Relaxed surfaces of ZrWAl6 (C2/m)

Miller indices refer to the conventional cell with roughly a = 9.4 Å, b = 3.9 Å, c = 7.7 Å, beta = 114.2°. A slab's termination, or an adsorbate's site, needn't be the most stable one. Unless it was free, the lattice is the bulk crystal's, which may come from another functional.

A (112) slab (30 Al, 5 W and 5 Zr atoms), relaxed in r2SCAN:
40
Lattice="5.0821 0 0 -0.008 10.9031 0 0 0 24.2797" pbc="T T F"
Al 2.148 2.608 7.345
Al 2.285 8.318 7.322
Al 4.758 1.307 7.545
Zr 2.114 5.432 7.468
Al 4.657 6.792 7.511
Al 4.722 9.669 7.494
Al 4.715 4.04 7.552
W 2.14 0.021 7.765
Al 3.242 1.363 9.802
Al 3.22 4.036 9.806
Al 0.616 5.377 9.82
Al 3.219 6.743 9.847
Zr 0.691 8.148 9.792
Al 3.231 9.554 9.805
Al 0.745 0.047 9.865
W 0.7 2.728 9.854
Al 1.815 1.367 12.114
Al 4.41 2.745 12.127
Al 1.814 4.077 12.118
W 4.339 5.412 12.14
Zr 4.335 10.864 12.14
Al 1.782 6.748 12.161
Al 4.268 8.079 12.152
Al 1.782 9.457 12.166
Al 0.377 4.081 14.433
W 2.896 8.096 14.426
Al 2.851 10.777 14.414
Al 0.366 1.27 14.475
Zr 2.905 2.677 14.488
Al 2.98 5.447 14.46
Al 0.376 6.788 14.473
Al 0.355 9.462 14.477
W 1.456 10.803 16.515
Al 3.963 6.785 16.728
Al 3.92 9.517 16.735
Al 3.956 1.156 16.786
Al 4.021 4.032 16.769
Zr 1.482 5.393 16.812
Al 1.448 8.216 16.935
Al 1.312 2.506 16.958

A (31-2) slab (30 Al, 5 W and 5 Zr atoms), relaxed in r2SCAN:
40
Lattice="7.4776 0 0 -0.5022 7.4296 0 0 0 24.3201" pbc="T T F"
Al 1.06 1.042 7.361
Al 4.306 4.816 7.364
Al 5.626 0.156 7.526
Al 3.672 1.921 7.532
Zr 6.497 2.999 7.451
Al 1.73 3.901 7.521
Al -0.088 5.774 7.571
W 2.5 6.695 7.827
Al 6.802 1.23 9.808
Al 4.714 3.075 9.793
Al 2.727 4.934 9.845
Zr 5.5 5.861 9.823
Al 3.98 0.342 9.874
W 2.007 2.14 9.872
Al 0.081 3.988 9.861
Al 0.804 6.812 9.896
Al 0.298 2.265 12.136
Al 2.975 3.246 12.092
Al 2.242 0.416 12.185
Zr 5.009 1.341 12.16
Al 5.798 4.129 12.155
W 1.019 5.056 12.16
Al 3.717 5.982 12.165
Al 6.54 6.865 12.228
W 0.533 0.542 14.448
Al 6.037 2.34 14.446
Al 1.233 3.299 14.424
Al 3.215 1.451 14.513
Zr 4.015 4.25 14.497
Al 6.788 5.178 14.475
Al 1.957 6.124 14.459
Al 4.801 7.036 14.527
W 7.015 3.416 16.494
Al 2.125 4.338 16.75
Al 6.345 0.76 16.788
Al 4.391 2.526 16.794
Al 0.307 6.21 16.799
Zr 3.018 7.112 16.869
Al 1.479 1.64 16.959
Al 5.209 5.296 16.957

A (100) slab (18 Al, 3 W and 3 Zr atoms), relaxed in r2SCAN with the first 8 atoms held:
24
Lattice="3.8486 0 0 0 7.722 0 0 0 25.8006" pbc="T T F"
W 0 0.035 11.844
Zr 0 3.896 11.844
Al 1.924 5.89 11.797
Al 1.924 1.903 11.89
Al 1.924 0.019 13.997
Al 0 1.934 13.981
Al 1.924 3.946 14.003
Al 0 5.86 13.987
Al 0 0.191 7.282
Al 0 3.718 7.308
Zr 1.924 5.833 7.406
W 1.924 1.942 7.761
Al 1.924 3.859 9.644
Al 0 5.86 9.621
Al 1.924 0.054 9.661
Al 0 1.928 9.666
Al 0 4 16.108
W 1.924 5.852 16.119
Al 0 7.674 16.148
Zr 1.924 1.959 16.216
Al 1.924 3.985 18.249
Al 0 5.836 18.224
Al 0 1.983 18.294
Al 1.924 7.694 18.273

A (110) slab (18 Al, 3 W and 3 Zr atoms), relaxed in r2SCAN:
24
Lattice="5.0821 0 0 -2.1756 7.1542 0 0 0 25.4997" pbc="T T F"
Al 0.693 1.861 7.667
Al -1.07 6.432 8.316
Al 2.639 3.34 8.389
Zr 3.584 0.623 9.09
W -0.008 4.122 9.357
Al 2.475 5.228 10.11
Al 1.085 1.668 10.194
Al -0.074 6.215 10.94
Al 3.646 2.725 10.99
Al 4.687 0.104 11.86
Al 1.07 3.757 11.873
Zr 2.168 1.184 12.75
W 3.621 4.761 12.75
Al -0.352 2.264 13.64
Al 1.089 5.765 13.627
Al -1.486 6.797 14.51
Al 2.233 3.308 14.559
Al 3.25 0.7 15.306
Al -0.315 4.294 15.389
W 2.167 5.4 16.143
Zr 0.751 1.746 16.409
Al -0.48 6.182 17.111
Al 3.229 3.09 17.183
Al 3.642 0.507 17.832

A (010) slab (36 Al, 6 W and 6 Zr atoms), relaxed in r2SCAN:
48
Lattice="7.722 0 0 -3.8257 8.5943 0 0 0 24.6216" pbc="T T F"
Zr 0 0 7.371
Al 5.572 2.058 7.432
Al 0.094 3.773 7.41
Al 3.803 4.821 7.41
Al -1.676 6.536 7.432
Al 2.129 2.038 7.487
Al 1.768 6.556 7.487
W 3.861 0 7.791
Zr -1.913 4.297 9.344
Al 0.074 2.105 9.421
Al 3.833 2.161 9.446
W 1.948 4.297 9.423
Al 0.063 6.434 9.446
Al 3.823 6.489 9.421
Al 5.768 0.064 9.454
Al -1.872 8.53 9.454
Al 5.755 2.142 11.336
Al 0.086 4.262 11.303
Al 3.81 4.332 11.303
Al -1.858 6.453 11.336
Zr 0 0 11.386
W 3.861 0 11.38
Al 1.963 2.156 11.356
Al 1.933 6.438 11.356
Zr -1.913 4.297 13.236
W 1.948 4.297 13.241
Al 5.723 0.035 13.319
Al 3.846 2.141 13.266
Al 0.055 2.155 13.285
Al 3.842 6.439 13.285
Al 0.05 6.453 13.266
Al -1.827 8.56 13.319
W 3.861 0 15.199
Al 1.976 2.136 15.176
Al 5.736 2.192 15.201
Al 0.041 4.233 15.168
Al 3.855 4.361 15.168
Al -1.839 6.402 15.201
Al 1.92 6.458 15.176
Zr 0 0 15.277
W 1.948 4.297 16.83
Al 3.68 2.259 17.135
Al 0.216 6.335 17.135
Al 5.715 0.524 17.212
Al 0.237 2.239 17.189
Al 3.659 6.355 17.189
Al -1.819 8.07 17.212
Zr -1.913 4.297 17.25

A (110) slab (18 Al, 3 W and 3 Zr atoms), relaxed in r2SCAN:
24
Lattice="5.0821 0 0 -2.1756 7.1542 0 0 0 25.5754" pbc="T T F"
Al 1.388 5.478 7.627
Al -1.125 6.426 8.363
Al 2.612 3.265 8.461
Zr 3.58 0.612 9.19
W 0.01 4.18 9.456
Al 1.061 1.681 10.032
Al 2.505 5.191 10.231
Al 3.684 2.701 11.042
Al -0.083 6.225 11.024
Al 4.702 0.127 11.885
Al 1.073 3.731 11.919
Zr 2.168 1.184 12.788
W 3.621 4.761 12.788
Al -0.367 2.241 13.691
Al 1.087 5.792 13.656
Al -1.525 6.821 14.534
Al 2.242 3.298 14.552
Al -0.346 4.331 15.344
Al 3.274 0.687 15.544
W 2.15 5.343 16.12
Zr 0.755 1.756 16.386
Al -0.452 6.257 17.115
Al 3.284 3.096 17.213
Al 0.772 4.045 17.949

A (001) slab (24 Al, 4 W and 4 Zr atoms), relaxed in r2SCAN with the first 14 atoms held:
32
Lattice="5.0821 0 0 -2.1676 7.1241 0 0 0 29.1093" pbc="T T F"
Al 2.536 1.041 11.828
Al -1.088 4.604 11.828
Zr 0 0 12.752
Zr 1.457 3.562 12.752
Al 4.003 2.521 13.676
Al 0.378 6.083 13.676
Al 1.518 1.458 14.555
Al 2.976 5.02 14.555
Al 4.009 0.439 15.418
Al 0.384 4.001 15.418
W 2.911 2.968 16.279
W -0.714 6.53 16.279
Al 0.355 1.934 17.14
Al 1.812 5.496 17.14
Al 0.021 6.237 7.617
Al 0.938 1.63 8.374
Al 2.516 5.257 8.369
W 3.615 0.554 9.3
W 0.04 4.194 9.273
Al 2.563 3.092 9.926
Al -1.094 6.697 10.092
Al -0.093 2.127 10.919
Al 1.405 5.654 10.951
Al 2.828 0.912 18
Al -0.781 4.486 18.025
Al -1.821 6.964 18.821
Al 1.799 3.443 18.863
Zr 4.35 2.355 19.798
Zr 0.718 5.97 19.887
Al 1.886 1.439 20.659
Al 3.282 4.763 20.747
Al 4.998 0.051 21.425

A (113) slab (36 Al, 6 W and 6 Zr atoms), relaxed in r2SCAN with the first 18 atoms held:
48
Lattice="5.0821 0 0 -1.4653 13.8127 0 0 0 25.7026" pbc="T T F"
Al 3.247 7.82 10.925
Al 0.649 6.458 11.139
Al 3.241 5.141 11.361
W 0.714 3.812 11.573
Al 3.27 2.484 11.785
Al 0.779 1.167 12.008
Al 1.799 13.617 12.221
Zr -0.747 12.25 12.483
Al 1.789 10.883 12.745
Al -0.808 9.52 12.958
Al 1.784 8.203 13.18
W 4.339 6.875 13.392
Al 1.813 5.546 13.605
Al 4.404 4.229 13.827
Al 1.807 2.867 14.04
Zr 4.343 1.5 14.302
Al 1.797 0.132 14.564
Al 2.817 12.583 14.777
Al 3.589 0.335 7.611
Al -0.359 12.942 7.819
Al 2.307 8.985 8.131
Al -0.34 10.37 8.073
W 2.144 11.634 8.163
Al -0.423 7.484 8.602
Zr 2.13 6.133 8.8
Al 2.156 3.349 9.098
Al -0.361 4.761 9.099
Al 4.791 2.053 9.547
W 2.181 0.792 9.806
Al 3.242 13.245 9.997
Al 0.765 11.949 10.25
Al 3.236 10.569 10.389
Zr 0.694 9.179 10.613
Al 0.329 11.272 15.024
W 2.88 9.925 15.182
Al 0.367 8.63 15.446
Al 2.955 7.313 15.656
Al 0.372 5.952 15.85
Zr 2.909 4.593 16.181
Al 0.372 3.22 16.343
Al 2.732 1.763 16.778
W 1.418 12.933 16.816
Al 0.294 0.411 16.869
Al -1.183 11.712 17.261
Al 1.431 10.44 17.65
Al 3.942 9.047 17.652
Zr 1.497 7.632 17.984
Al 4.045 6.396 18.085

A (51-3) slab (84 Al, 14 W and 14 Zr atoms), relaxed in r2SCAN:
112
Lattice="10.7098 0 0 2.0843 14.8093 0 0 0 26.2728" pbc="T T F"
Zr 0.053 0.053 7.472
Al 10.165 3.016 7.837
Al 11.108 10.572 7.856
Al 10.586 13.231 7.912
Al 8.192 1.298 8.114
Al 9.596 5.828 8.071
Al 9.273 8.667 8.071
Al 6.645 9.744 8.435
Al 5.555 2.382 8.495
Al 7.097 6.677 8.469
Al 8.109 14.11 8.513
W 7.697 3.945 8.592
W 8.724 11.368 8.564
Al 5.05 5.061 8.844
Al 6.137 12.433 8.856
Zr 3.453 0.483 9.003
Zr 4.555 7.881 9.003
Al 2.377 6.106 9.245
Al 3.959 10.736 9.247
Al 2.876 3.416 9.266
Al 3.526 13.416 9.371
Al 1.905 9.043 9.516
Al 0.886 1.694 9.645
W 12.115 11.913 9.941
W 11.093 4.485 10.009
Al 11.637 14.704 10.113
Al 10.58 7.236 10.153
Al 9.05 2.802 10.39
Al 10.081 10.218 10.354
Al 8.476 5.545 10.606
Al 9.529 12.989 10.568
Zr 6.912 1.037 10.7
Zr 7.981 8.426 10.69
Al 6.399 3.885 10.913
Al 7.464 11.291 10.919
Al 5.878 6.646 11.128
Al 6.907 14.062 11.135
Al 4.318 2.179 11.261
Al 5.385 9.572 11.253
W 3.812 4.984 11.511
W 4.862 12.378 11.519
Al 3.301 7.775 11.635
Al 2.262 0.375 11.688
Al 2.823 10.692 11.809
Al 1.791 3.295 11.883
Al 1.265 6.076 12.114
Al 2.29 13.496 12.117
Zr 11.452 8.939 12.296
Zr 10.407 1.536 12.373
Al 9.895 4.418 12.582
Al 10.932 11.828 12.55
Al 9.325 7.193 12.817
Al 10.351 14.614 12.818
Al 8.849 10.105 12.942
Al 7.788 2.708 12.953
W 7.268 5.5 13.136
W 8.31 12.904 13.136
Al 5.686 0.894 13.331
Al 6.747 8.292 13.319
Al 5.211 3.806 13.455
Al 6.269 11.195 13.455
Al 4.64 6.581 13.691
Al 5.688 13.981 13.722
Zr 4.128 9.463 13.9
Zr 3.084 2.06 13.977
Al 2.561 4.924 14.159
Al 3.62 12.313 14.155
Al 2.034 7.704 14.39
Al 1.003 0.308 14.464
Al 0.525 3.224 14.638
Al 1.564 10.624 14.585
W 10.723 6.016 14.762
W 11.757 13.431 14.754
Al 9.15 1.428 15.02
Al 10.217 8.82 15.012
Al 8.658 4.353 15.144
Al 9.713 11.747 15.138
Al 8.136 7.115 15.359
Al 9.156 14.518 15.354
Zr 6.555 2.573 15.583
Zr 7.623 9.962 15.572
Al 6.059 5.454 15.667
Al 7.091 12.82 15.705
Al 4.454 0.781 15.919
Al 5.486 8.198 15.883
Al 3.956 3.764 16.12
Al 4.982 11.104 16.16
W 3.442 6.514 16.264
W 4.504 13.896 16.332
Al 2.939 9.306 16.628
Al 1.921 1.956 16.757
Al 2.384 12.393 16.901
Al 10.577 0.264 17.025
Al 1.449 4.894 17.028
Al 11.66 7.583 17.007
Zr 9.98 3.118 17.27
Zr 11.082 10.516 17.27
Al 9.486 5.938 17.429
Al 10.483 13.375 17.417
W 6.839 7.055 17.681
W 7.896 14.441 17.709
Al 7.89 1.255 17.838
Al 7.439 4.322 17.803
Al 8.981 8.617 17.778
Al 8.511 11.699 17.759
Al 5.262 2.333 18.202
Al 4.939 5.171 18.202
Al 6.343 9.701 18.159
Al 3.428 0.428 18.416
Al 4.371 7.983 18.436
Al 6.034 12.578 18.36
Zr 3.772 10.947 18.801

A (20-3) slab (60 Al, 10 W and 10 Zr atoms), relaxed in r2SCAN with the first 32 atoms held:
80
Lattice="7.6973 0 0 -1.9243 13.0432 0 0 0 27.7204" pbc="T T F"
Al 1.924 6.374 11.539
Al 5.773 6.374 11.539
W 0 8.5 11.883
W 3.849 8.5 11.883
Al 1.924 10.626 12.226
Al 5.773 10.626 12.226
Al 0 12.786 12.588
Al 3.849 12.786 12.588
Al 0 1.814 12.875
Al 3.849 1.814 12.875
Zr 1.924 3.956 13.155
Zr 5.773 3.956 13.155
Al 0 6.099 13.434
Al 3.849 6.099 13.434
Al 1.924 8.17 13.721
Al 5.773 8.17 13.721
Al 0 10.33 14.083
Al 3.849 10.33 14.083
W 1.924 12.456 14.427
W 5.773 12.456 14.427
Al 1.924 1.539 14.77
Al 5.773 1.539 14.77
Al 0 3.699 15.132
Al 3.849 3.699 15.132
Al 1.924 5.77 15.419
Al 5.773 5.77 15.419
Zr 0 7.913 15.699
Zr 3.849 7.913 15.699
Al 1.924 10.055 15.978
Al 5.773 10.055 15.978
Al 0 12.126 16.265
Al 3.849 12.126 16.265
Al 0.006 4.899 7.677
Al 1.861 6.823 7.827
Al 5.841 6.827 7.816
Zr 3.849 8.887 7.982
Zr 0 9.155 7.995
Al 2.228 11.114 8.196
Al 5.466 11.115 8.202
Al -0.001 12.374 8.352
Al 5.757 0.336 8.577
Al 3.889 2.671 8.946
Al -0.026 2.555 8.985
W 1.87 4.552 9.5
W 5.83 4.566 9.518
Al 3.851 6.513 9.585
Al -0.002 6.679 9.735
Al 1.938 8.783 10.005
Al 5.76 8.779 10.003
Al 3.847 10.848 10.333
Al -0.001 10.791 10.394
Zr -1.889 13.017 10.509
Zr 1.886 13.01 10.516
Al 5.754 2.139 10.837
Al 1.945 2.151 10.806
Al 0.004 4.204 11.236
Al 3.847 4.24 11.186
Al 0.012 1.256 16.649
Al 3.837 1.256 16.65
W 1.929 3.365 16.923
W 5.769 3.369 16.93
Al 0.001 5.425 17.316
Al 3.848 5.435 17.319
Al 1.917 7.618 17.615
Al 5.78 7.62 17.616
Al 3.849 9.684 17.914
Al -0.001 9.752 18.014
Zr 1.966 11.94 18.404
Zr 5.731 11.941 18.405
Al 5.776 1.07 18.499
Al 1.921 1.043 18.556
Al 0.012 3.015 18.811
Al 3.837 3.009 18.809
Al 1.941 5.266 19.168
Al 5.756 5.26 19.169
W 0.001 7.242 19.274
W 3.848 7.284 19.272
Al 1.787 9.101 19.949
Al 5.91 9.098 19.952
Al 3.849 10.604 20.342
